Relaxed structures: I-42m Cu2ZnSiTe4(110) on P3221 SiO2(10-11)

2 cells of Cu2ZnSiTe4(110) on 3 of SiO2(10-11), with [1-1-1] along [2-1-1-3]; the film is strained by +0.7% and −0.4% in the plane and −0.1% along its normal. The learned potential PET-MAD placed the film on the substrate, for up to three pairs of terminations. DFT then relaxed up to 6 Å on each side of the interface, with the rest of the substrate held and the rest of the film rigid, and the same atoms of each slab alone.

The interface (24 Cu, 108 O, 66 Si, 48 Te and 12 Zn atoms), relaxed in r2SCAN+rVV10:
258
Lattice="2.437 6.8404 0 -12.185 6.8404 0 0 0 60.48" pbc="T T F"
O -0.618 2.595 7.335
O -7.929 9.435 7.335
O -3.055 9.435 7.335
Si -1.241 3.105 8.628
Si -8.552 9.945 8.628
Si -3.678 9.945 8.628
O -6.097 4.836 8.827
O -1.223 4.836 8.827
O -8.534 11.677 8.827
O -2.802 2.795 9.015
O -10.113 9.635 9.015
O -5.239 9.635 9.015
Si -6.719 5.871 9.79
Si -1.845 5.871 9.79
Si -9.156 12.712 9.79
O -11.034 7.322 9.886
O -6.16 7.322 9.886
O -1.286 7.322 9.886
O -0.416 2.668 10.024
O -7.727 9.509 10.024
O -2.853 9.509 10.024
Si -3.779 2.146 10.077
Si -11.091 8.986 10.077
Si -6.216 8.986 10.077
O -8.015 5.514 10.633
O -3.141 5.514 10.633
O 1.733 5.514 10.633
O -3.243 2.411 11.584
O -10.554 9.251 11.584
O -5.68 9.251 11.584
Si -8.625 5.906 12.107
Si -3.751 5.906 12.107
Si 1.123 5.906 12.107
O -5.261 5.304 12.202
O -0.387 5.304 12.202
O -8.641 7.499 12.21
O -3.767 7.499 12.21
O 1.107 7.499 12.21
O -7.698 12.145 12.202
Si -2.279 1.862 12.736
Si -9.59 8.702 12.736
Si -4.716 8.702 12.736
O -7.673 5.252 13.222
O -2.799 5.252 13.222
O -10.11 12.092 13.222
O -1.33 3.045 13.281
O -8.641 9.886 13.281
O -3.767 9.886 13.281
Si -6.179 4.657 13.408
Si -1.305 4.657 13.408
Si -8.616 11.497 13.408
O -10.51 8.105 13.918
O -5.636 8.105 13.918
O -0.762 8.105 13.918
O -5.636 5.041 14.876
O -0.762 5.041 14.876
O -8.073 11.881 14.876
Si -11.053 8.488 15.386
Si -6.179 8.488 15.386
Si -1.305 8.488 15.386
O -3.767 3.26 15.513
O 1.107 3.26 15.513
O -6.204 10.1 15.513
O -0.345 1.033 15.581
O -7.656 7.874 15.581
O -2.782 7.874 15.581
Si -4.701 4.455 16.058
Si 0.173 4.455 16.058
Si -7.138 11.295 16.058
O -10.093 7.877 16.534
O -5.219 7.877 16.534
O -0.345 7.877 16.534
O -8.641 5.65 16.602
O -3.767 5.65 16.602
O 1.107 5.65 16.602
Si -8.616 7.262 16.729
Si -3.742 7.262 16.729
Si 1.132 7.262 16.729
O -5.636 3.869 17.239
O -0.762 3.869 17.239
O -8.073 10.709 17.239
O -0.762 0.805 18.197
O -8.073 7.645 18.197
O -3.199 7.645 18.197
Si -6.179 4.253 18.707
Si -1.305 4.253 18.707
Si -8.616 11.093 18.707
O -6.204 5.864 18.834
O -1.33 5.864 18.834
O -8.641 12.705 18.834
O -2.782 3.638 18.902
O -10.093 10.478 18.902
O -5.219 10.478 18.902
Si -12.012 7.059 19.379
Si -7.138 7.059 19.379
Si -2.264 7.059 19.379
O -5.219 3.641 19.856
O -0.345 3.641 19.856
O -11.078 8.255 19.924
O -6.204 8.255 19.924
O -1.33 8.255 19.924
O -7.656 10.481 19.856
Si -3.742 3.026 20.051
Si -11.053 9.866 20.051
Si -6.179 9.866 20.051
O -8.073 6.474 20.561
O -3.199 6.474 20.561
O 1.675 6.474 20.561
O -3.199 3.41 21.519
O -10.51 10.25 21.519
O -5.636 10.25 21.519
Si 1.104 6.887 22.019
Si -8.592 6.987 22.025
Si -3.733 6.985 21.969
O -3.562 8.573 22.039
O -5.23 6.477 22.084
O -8.519 8.591 22.112
O -1.337 1.656 22.186
O -0.447 6.394 22.237
O -10.108 6.608 22.401
Si -9.418 9.829 22.642
Si -4.529 9.768 22.585
Si -2.265 2.861 22.725
O -8.389 11.051 22.751
O -6.012 4.159 22.971
O 2.016 6.185 23.138
O -7.591 6.317 23.097
O -1.315 4.1 23.161
Si -6.122 5.741 23.222
O -2.903 6.289 23.34
Si -8.633 12.53 23.328
Si -1.24 5.67 23.435
O -5.252 9.167 23.872
O -3.156 2.412 24.001
O -10.169 9.607 24.038
O -5.351 6.066 24.608
O -0.765 6.066 24.893
O -8.36 12.489 24.905
Si -3.79 6.064 24.959
O -5.927 11.444 25.07
Si -5.828 9.842 25.237
O -3.211 4.636 25.329
O -8.803 7.149 25.37
O -7.29 9.246 25.414
Si -3.262 3.002 25.535
O 0.278 1.742 25.614
Si -10.721 9.673 25.567
Si -9.399 5.695 25.749
O -3.396 7.308 25.819
O 0.883 4.308 25.904
O -4.662 2.678 26.213
Si 0.032 5.629 26.305
Si -8.256 8.339 26.32
O -2.022 2.519 26.408
O -4.822 9.478 26.412
O 1.032 6.839 26.624
O -9.538 9.303 26.618
Si -0.798 1.497 26.823
Si -3.483 8.66 26.777
O -7.407 7.631 27.486
Te -1.713 5.125 28.11
O -0.064 1.676 28.233
Te -7.248 12.069 28.195
O -3.522 8.312 28.311
Cu -3.888 6.418 28.72
Cu -11.672 6.65 28.759
Si -7.834 6.905 28.944
Te -5.862 5.353 29.643
Te -3.098 1.941 29.84
Zn -11.146 9.318 29.775
Zn -3.216 9.353 30.011
Te 1.472 5.169 30.094
Te -8.517 8.967 30.121
Si -0.778 6.29 30.174
Te -9.32 5.431 31.798
Te -2.323 5.33 31.948
Cu -4.764 6.153 31.871
Cu -2.205 2.804 32.04
Te -4.748 8.714 32.021
Te 0.085 1.752 32.136
Cu -7.078 9.797 32.092
Cu -9.296 12.896 32.052
Te -3.429 1.97 34.079
Te -5.798 5.278 34.078
Te 1.513 5.278 34.078
Zn -8.304 6.155 34.079
Zn -0.993 6.155 34.079
Te -8.303 8.81 34.079
Si -10.739 9.572 34.082
Si -3.428 9.572 34.082
Te 0.202 1.833 36.117
Te -4.672 8.674 36.117
Cu -2.192 2.711 36.184
Te -2.234 5.255 36.249
Cu -4.63 6.129 36.177
Cu -7.066 9.552 36.184
Te -7.108 12.095 36.249
Cu -9.504 12.969 36.177
Te -5.866 5.39 38.283
Te 1.445 5.39 38.283
Si -8.302 6.152 38.286
Si -0.991 6.152 38.286
Te -8.235 8.698 38.281
Te -0.924 8.698 38.281
Zn -10.741 9.576 38.283
Zn -3.43 9.576 38.283
Te -2.235 5.253 40.32
Te -7.109 12.094 40.32
Cu -2.193 2.709 40.38
Cu -4.629 6.131 40.387
Cu -7.067 9.549 40.38
Cu -9.503 12.972 40.387
Te 0.203 1.835 40.453
Te -4.671 8.675 40.453
Te -3.429 1.97 42.486
Te -5.798 5.278 42.485
Te 1.513 5.278 42.485
Zn -8.304 6.155 42.486
Zn -0.993 6.155 42.486
Te -8.303 8.81 42.486
Si -10.739 9.572 42.489
Si -3.428 9.572 42.489
Te 0.202 1.833 44.523
Te -4.672 8.674 44.523
Cu -2.192 2.711 44.591
Cu -4.63 6.129 44.584
Cu -7.066 9.552 44.591
Cu -9.504 12.969 44.584
Te -2.234 5.255 44.656
Te -7.108 12.095 44.656
Te -5.866 5.39 46.689
Te 1.445 5.39 46.689
Si -8.302 6.152 46.692
Si -0.991 6.152 46.692
Te -8.235 8.698 46.688
Te -0.924 8.698 46.688
Zn -10.741 9.576 46.689
Zn -3.43 9.576 46.689
Te -2.297 5.256 48.685
Te -7.171 12.097 48.685
Cu -2.142 2.709 48.766
Cu -7.016 9.55 48.766
Te 0.24 1.845 48.858
Cu -4.785 6.118 48.922
Te -4.634 8.685 48.858
Cu -9.659 12.958 48.922
Zn -7.867 6.251 50.337
Zn -0.556 6.251 50.337
Te -8.361 8.778 50.804
Te -1.05 8.778 50.804
Si -10.828 9.598 50.992
Si -3.517 9.598 50.992
Te -5.647 5.287 51.183
Te 1.664 5.287 51.183
Cu -1.629 2.26 52.328
Cu -6.503 9.1 52.328
Te 0.587 1.796 53.118
Te -4.287 8.636 53.118

The slab of P3221 SiO2(10-11) alone (108 O and 54 Si atoms), relaxed in r2SCAN+rVV10:
162
Lattice="2.437 6.8404 0 -12.185 6.8404 0 0 0 34.56" pbc="T T F"
O -0.618 2.595 6.836
O -7.929 9.435 6.836
O -3.055 9.435 6.836
Si -1.241 3.105 8.129
Si -8.552 9.945 8.129
Si -3.678 9.945 8.129
O -6.097 4.836 8.329
O -1.223 4.836 8.329
O -8.534 11.677 8.329
O -2.802 2.795 8.517
O -10.113 9.635 8.517
O -5.239 9.635 8.517
Si -6.719 5.871 9.291
Si -1.845 5.871 9.291
Si -9.156 12.712 9.291
O -11.034 7.322 9.387
O -6.16 7.322 9.387
O -1.286 7.322 9.387
O -0.416 2.668 9.525
O -7.727 9.509 9.525
O -2.853 9.509 9.525
Si -3.779 2.146 9.578
Si -11.091 8.986 9.578
Si -6.216 8.986 9.578
O -8.015 5.514 10.134
O -3.141 5.514 10.134
O 1.733 5.514 10.134
O -3.243 2.411 11.086
O -10.554 9.251 11.086
O -5.68 9.251 11.086
Si -8.625 5.906 11.608
Si -3.751 5.906 11.608
Si 1.123 5.906 11.608
O -5.261 5.304 11.703
O -0.387 5.304 11.703
O -8.641 7.499 11.711
O -3.767 7.499 11.711
O 1.107 7.499 11.711
O -7.698 12.145 11.703
Si -2.279 1.862 12.237
Si -9.59 8.702 12.237
Si -4.716 8.702 12.237
O -7.673 5.252 12.723
O -2.799 5.252 12.723
O -10.11 12.092 12.723
O -1.33 3.045 12.782
O -8.641 9.886 12.782
O -3.767 9.886 12.782
Si -6.179 4.657 12.909
Si -1.305 4.657 12.909
Si -8.616 11.497 12.909
O -10.51 8.105 13.419
O -5.636 8.105 13.419
O -0.762 8.105 13.419
O -5.636 5.041 14.377
O -0.762 5.041 14.377
O -8.073 11.881 14.377
Si -11.053 8.488 14.887
Si -6.179 8.488 14.887
Si -1.305 8.488 14.887
O -3.767 3.26 15.014
O 1.107 3.26 15.014
O -6.204 10.1 15.014
O -0.345 1.033 15.082
O -7.656 7.874 15.082
O -2.782 7.874 15.082
Si -4.701 4.455 15.559
Si 0.173 4.455 15.559
Si -7.138 11.295 15.559
O -10.093 7.877 16.035
O -5.219 7.877 16.035
O -0.345 7.877 16.035
O -8.641 5.65 16.104
O -3.767 5.65 16.104
O 1.107 5.65 16.104
Si -8.616 7.262 16.23
Si -3.742 7.262 16.23
Si 1.132 7.262 16.23
O -5.636 3.869 16.741
O -0.762 3.869 16.741
O -8.073 10.709 16.741
O -0.762 0.805 17.699
O -8.073 7.645 17.699
O -3.199 7.645 17.699
Si -6.179 4.253 18.209
Si -1.305 4.253 18.209
Si -8.616 11.093 18.209
O -6.204 5.864 18.335
O -1.33 5.864 18.335
O -8.641 12.705 18.335
O -2.782 3.638 18.404
O -10.093 10.478 18.404
O -5.219 10.478 18.404
Si -12.012 7.059 18.88
Si -7.138 7.059 18.88
Si -2.264 7.059 18.88
O -5.219 3.641 19.357
O -0.345 3.641 19.357
O -11.078 8.255 19.425
O -6.204 8.255 19.425
O -1.33 8.255 19.425
O -7.656 10.481 19.357
Si -3.742 3.026 19.552
Si -11.053 9.866 19.552
Si -6.179 9.866 19.552
O -8.073 6.474 20.062
O -3.199 6.474 20.062
O 1.675 6.474 20.062
O -3.199 3.41 21.02
O -10.51 10.25 21.02
O -5.636 10.25 21.02
O -5.331 6.345 21.532
Si -8.663 6.885 21.511
Si -3.847 6.934 21.453
Si 1.096 6.87 21.506
O -1.329 1.631 21.592
O -8.705 8.477 21.646
O -10.171 6.316 21.679
O -0.45 6.345 21.664
O -3.75 8.504 21.664
Si -2.26 2.802 22.187
Si -9.612 9.68 22.26
Si -4.71 9.71 22.25
O -6.118 4.082 22.567
O -1.333 4.056 22.647
Si -6.199 5.664 22.727
O -7.743 6.169 22.676
O 1.987 6.171 22.695
O -8.6 10.886 22.664
Si -1.341 5.635 22.79
O -2.952 6.21 22.775
Si -8.655 12.468 22.803
O -3.227 2.247 23.336
O -5.545 9.216 23.471
O -10.55 9.296 23.466
O -5.401 6.087 24.076
O -0.734 6.06 24.241
O -0.494 1.772 24.346
O -10.476 6.019 24.282
O -7.669 8.478 24.303
Si -3.86 5.934 24.485
O -3.366 4.444 24.697
Si -3.724 2.845 24.785
Si -6.328 9.271 25.022
Si -11.285 9.355 25.015
O -2.829 9.445 24.991
O -6.237 10.989 25.036
O 1.028 4.235 25.126
Si -9.183 5.593 25.113
Si 0.494 5.677 25.166
O -3.204 6.958 25.436
Si -8.468 8.348 25.728
Si -1.238 1.639 25.806
O -5.126 8.595 25.847
O -10.019 8.69 25.797
O -2.741 2.179 25.876
O -8.495 6.673 26.004
O 1.087 6.809 26.059
Si -3.543 8.472 26.19
O -0.08 2.448 26.536
O -7.423 9.28 26.481
O -2.939 8.618 27.575

The strained slab of I-42m Cu2ZnSiTe4(110) alone (24 Cu, 12 Si, 48 Te and 12 Zn atoms), relaxed in r2SCAN+rVV10:
96
Lattice="2.437 6.8404 0 -12.185 6.8404 0 0 0 40.32" pbc="T T F"
Te -1.936 5.247 7.45
Te -9.569 5.424 7.526
Cu -4.155 5.726 8.185
Te -3.269 1.862 9.384
Te 1.302 5.303 9.409
Te -8.115 8.764 9.392
Si -8.461 6.232 9.532
Cu -8.484 12.95 9.487
Si -1.137 6.166 9.59
Te -5.991 5.35 9.684
Zn -10.37 9.723 10.194
Zn -3.058 9.675 10.179
Cu -2.365 2.699 11.614
Cu -7.229 9.547 11.635
Cu -9.633 12.86 11.625
Te -2.286 5.261 11.688
Cu -4.67 6.116 11.724
Te -7.124 12.108 11.682
Te 0.095 1.808 11.828
Te -4.784 8.667 11.839
Te -3.486 1.987 13.826
Te -5.855 5.295 13.825
Te 1.456 5.295 13.825
Zn -8.361 6.173 13.826
Zn -1.05 6.173 13.826
Te -8.36 8.827 13.826
Si -10.796 9.589 13.829
Si -3.485 9.589 13.829
Te 0.145 1.85 15.864
Cu -2.249 2.728 15.931
Cu -4.687 6.146 15.924
Te -4.729 8.691 15.864
Cu -7.123 9.569 15.931
Cu -9.561 12.986 15.924
Te -2.291 5.272 15.996
Te -7.165 12.113 15.996
Te -5.923 5.407 18.03
Te 1.388 5.407 18.03
Si -8.359 6.169 18.033
Si -1.048 6.169 18.033
Te -8.292 8.716 18.028
Te -0.981 8.716 18.028
Zn -10.798 9.593 18.03
Zn -3.487 9.593 18.03
Cu -2.25 2.726 20.127
Te -2.292 5.271 20.067
Cu -4.686 6.148 20.134
Cu -7.124 9.566 20.127
Te -7.166 12.111 20.067
Cu -9.56 12.989 20.134
Te 0.146 1.852 20.199
Te -4.728 8.692 20.199
Te -3.486 1.987 22.233
Te -5.855 5.295 22.232
Te 1.456 5.295 22.232
Zn -8.361 6.173 22.233
Zn -1.05 6.173 22.233
Te -8.36 8.827 22.233
Si -10.796 9.589 22.236
Si -3.485 9.589 22.236
Te 0.145 1.85 24.27
Cu -2.249 2.728 24.338
Cu -4.687 6.146 24.33
Te -4.729 8.691 24.27
Cu -7.123 9.569 24.338
Cu -9.561 12.986 24.33
Te -2.291 5.272 24.403
Te -7.165 12.113 24.403
Te -5.923 5.407 26.436
Te 1.388 5.407 26.436
Si -8.359 6.169 26.439
Si -1.048 6.169 26.439
Te -8.292 8.716 26.435
Te -0.981 8.716 26.435
Zn -10.798 9.593 26.436
Zn -3.487 9.593 26.436
Te -2.354 5.273 28.432
Te -7.228 12.114 28.432
Cu -2.199 2.726 28.513
Cu -7.073 9.567 28.513
Te 0.183 1.862 28.605
Te -4.691 8.702 28.605
Cu -4.842 6.135 28.669
Cu -9.716 12.975 28.669
Zn -7.924 6.268 30.084
Zn -0.613 6.268 30.084
Te -8.418 8.796 30.551
Te -1.107 8.796 30.551
Si -10.885 9.615 30.739
Si -3.574 9.615 30.739
Te -5.704 5.304 30.93
Te 1.607 5.304 30.93
Cu -1.686 2.277 32.075
Cu -6.56 9.117 32.075
Te 0.53 1.813 32.865
Te -4.344 8.653 32.865

The interface (24 Cu, 108 O, 66 Si, 48 Te and 12 Zn atoms), relaxed in r2SCAN+rVV10:
258
Lattice="2.437 6.8404 0 -12.185 6.8404 0 0 0 60.48" pbc="T T F"
O -8.968 6.982 7.692
O -4.094 6.982 7.692
O 0.78 6.982 7.692
O -6.568 5.485 7.839
O -1.694 5.485 7.839
O -9.005 12.325 7.839
Si -7.606 6.693 8.303
Si -2.732 6.693 8.303
Si 2.142 6.693 8.303
O -3.172 3.316 8.424
O -10.483 10.157 8.424
O -5.609 10.157 8.424
Si -6.869 4.304 8.882
Si -1.995 4.304 8.882
Si -9.306 11.144 8.882
O -11.675 7.887 9.037
O -6.801 7.887 9.037
O -1.927 7.887 9.037
Si -4.204 2.579 9.43
Si 0.67 2.579 9.43
O -5.615 3.442 9.447
O -0.741 3.442 9.447
Si -6.641 9.419 9.43
O -8.052 10.282 9.447
O -7.765 5.482 9.881
O -2.891 5.482 9.881
O -10.202 12.323 9.881
O -3.419 2.608 10.879
O -10.73 9.449 10.879
O -5.856 9.449 10.879
Si -8.576 5.924 11.271
Si -3.702 5.924 11.271
Si 1.172 5.924 11.271
O -8.772 7.538 11.25
O -3.898 7.538 11.25
O 0.976 7.538 11.25
O -5.158 5.261 11.472
O -0.284 5.261 11.472
O -7.595 12.101 11.472
Si -2.355 1.904 11.889
Si -9.666 8.745 11.889
Si -4.792 8.745 11.889
O -7.618 5.372 12.447
O -2.744 5.372 12.447
O -10.055 12.213 12.447
O -1.33 3.045 12.468
O -8.641 9.886 12.468
O -3.767 9.886 12.468
Si -6.179 4.657 12.595
Si -1.305 4.657 12.595
Si -8.616 11.497 12.595
O -10.51 8.105 13.105
O -5.636 8.105 13.105
O -0.762 8.105 13.105
O -5.636 5.041 14.063
O -0.762 5.041 14.063
O -8.073 11.881 14.063
Si -11.053 8.488 14.573
Si -6.179 8.488 14.573
Si -1.305 8.488 14.573
O -3.767 3.26 14.7
O 1.107 3.26 14.7
O -6.204 10.1 14.7
O -0.345 1.033 14.768
O -7.656 7.874 14.768
O -2.782 7.874 14.768
Si -4.701 4.455 15.245
Si 0.173 4.455 15.245
Si -7.138 11.295 15.245
O -10.093 7.877 15.721
O -5.219 7.877 15.721
O -0.345 7.877 15.721
O -8.641 5.65 15.79
O -3.767 5.65 15.79
O 1.107 5.65 15.79
Si -8.616 7.262 15.916
Si -3.742 7.262 15.916
Si 1.132 7.262 15.916
O -5.636 3.869 16.426
O -0.762 3.869 16.426
O -8.073 10.709 16.426
O -0.762 0.805 17.385
O -8.073 7.645 17.385
O -3.199 7.645 17.385
Si -6.179 4.253 17.895
Si -1.305 4.253 17.895
Si -8.616 11.093 17.895
O -6.204 5.864 18.021
O -1.33 5.864 18.021
O -8.641 12.705 18.021
O -2.782 3.638 18.09
O -10.093 10.478 18.09
O -5.219 10.478 18.09
Si -12.012 7.059 18.566
Si -7.138 7.059 18.566
Si -2.264 7.059 18.566
O -5.219 3.641 19.043
O -0.345 3.641 19.043
O -7.656 10.481 19.043
O -11.078 8.255 19.111
O -6.204 8.255 19.111
O -1.33 8.255 19.111
Si -3.742 3.026 19.238
Si -11.053 9.866 19.238
Si -6.179 9.866 19.238
O -8.073 6.474 19.748
O -3.199 6.474 19.748
O 1.675 6.474 19.748
O -3.199 3.41 20.706
O -10.51 10.25 20.706
O -5.636 10.25 20.706
Si 1.163 6.828 21.236
Si -3.68 6.856 21.242
O -1.306 1.605 21.329
Si -8.591 6.807 21.252
O -3.716 8.477 21.314
O -8.714 8.416 21.381
O -10.012 6.096 21.523
O -5.144 6.247 21.527
O -0.288 6.172 21.459
Si -2.249 2.799 21.847
Si -4.657 9.666 21.85
Si -9.649 9.614 21.923
O -6.18 4.011 22.441
O -7.577 6.267 22.394
O -2.707 6.259 22.375
O 2.153 6.254 22.369
O -1.34 3.97 22.463
O -8.71 10.783 22.526
Si -6.123 5.618 22.648
Si -1.256 5.587 22.624
Si -8.611 12.398 22.65
O -3.292 2.173 22.906
O -5.604 9.047 23.008
O -10.626 9.007 23.072
O -0.759 5.941 24.094
O -5.645 5.912 24.171
O -8.145 12.765 24.154
Si -3.809 2.559 24.362
Si -6.206 9.408 24.44
O -3.749 4.158 24.582
O -7.633 8.633 24.554
O -2.872 8.786 24.574
Si -11.104 9.434 24.563
O 1.092 4.18 24.66
O -6.308 10.991 24.667
O -0.344 1.94 24.937
Si -4.676 5.275 25.333
O -2.921 1.755 25.417
Si 0.061 5.268 25.369
Si -7.268 12.122 25.365
O -10.058 8.778 25.643
O -5.258 8.789 25.61
Si -8.609 8.112 25.72
Si -1.46 1.234 25.844
O -8.714 6.519 25.847
O 1.112 6.49 25.774
Si -3.779 8.183 25.758
O -3.798 6.582 25.873
O -5.433 4.56 26.546
O -0.81 4.675 26.512
O -8.073 11.523 26.6
Cu -8.028 9.821 27.244
Cu -3.051 9.807 27.402
Te -7.028 7.757 28.088
Te -2.174 1.669 28.218
Te -0.302 5.113 29.295
Te -7.973 4.856 29.355
Te -10.383 8.625 29.395
Te -3.267 8.466 29.471
Si -5.775 9.197 29.736
Si -0.576 2.613 29.818
Zn -2.592 5.886 30.024
Zn -10.172 6.116 30.028
Cu -6.922 5.723 31.537
Cu 0.433 5.854 31.608
Cu -9.257 9.232 31.613
Cu -1.917 9.262 31.617
Te -1.93 1.584 31.739
Te -4.393 5.002 31.712
Te -6.889 8.291 31.787
Te -9.302 11.815 31.787
Zn -0.683 2.454 33.786
Te -7.993 5.108 33.786
Te -0.682 5.108 33.786
Si -10.428 5.871 33.789
Si -3.117 5.871 33.789
Te -10.362 8.417 33.784
Te -3.051 8.417 33.784
Zn -5.557 9.294 33.786
Te -4.362 4.972 35.823
Te -9.236 11.812 35.823
Cu -4.32 2.427 35.883
Cu -6.756 5.85 35.89
Cu 0.555 5.85 35.89
Cu -9.194 9.268 35.883
Te -1.923 1.553 35.955
Te -6.797 8.394 35.955
Si -0.68 2.45 37.992
Te -7.925 4.997 37.987
Te -0.614 4.997 37.987
Zn -10.431 5.874 37.989
Zn -3.12 5.874 37.989
Te -10.43 8.528 37.989
Te -3.119 8.528 37.989
Si -5.554 9.291 37.992
Te -1.925 1.552 40.026
Te -6.799 8.392 40.026
Cu -4.319 2.43 40.094
Cu -6.757 5.847 40.087
Cu 0.554 5.847 40.087
Cu -9.193 9.27 40.094
Te -4.36 4.973 40.159
Te -9.234 11.814 40.159
Zn -0.683 2.454 42.192
Te -7.993 5.108 42.192
Te -0.682 5.108 42.192
Si -10.428 5.871 42.195
Si -3.117 5.871 42.195
Te -10.362 8.417 42.191
Te -3.051 8.417 42.191
Zn -5.557 9.294 42.192
Te -4.362 4.972 44.229
Te -9.236 11.812 44.229
Cu -4.32 2.427 44.29
Cu -6.756 5.85 44.297
Cu 0.555 5.85 44.297
Cu -9.194 9.268 44.29
Te -1.923 1.553 44.362
Te -6.797 8.394 44.362
Si -0.68 2.45 46.398
Te -7.925 4.997 46.394
Te -0.614 4.997 46.394
Zn -10.431 5.874 46.396
Zn -3.12 5.874 46.396
Te -10.43 8.528 46.396
Te -3.119 8.528 46.396
Si -5.554 9.291 46.398
Te -1.987 1.554 48.391
Te -6.861 8.395 48.391
Cu -6.706 5.848 48.472
Cu 0.605 5.848 48.472
Te -4.324 4.983 48.564
Cu -9.349 9.256 48.628
Cu -2.038 9.256 48.628
Te -9.198 11.824 48.564
Zn -0.246 2.549 50.043
Zn -5.12 9.39 50.043
Te -8.051 5.077 50.51
Te -0.74 5.077 50.51
Si -3.207 5.896 50.699
Si -8.081 12.737 50.699
Te -10.211 8.425 50.89
Te -2.9 8.425 50.89
Cu -6.193 5.398 52.035
Cu 1.118 5.398 52.035
Te -3.977 4.934 52.824
Te -8.851 11.775 52.824
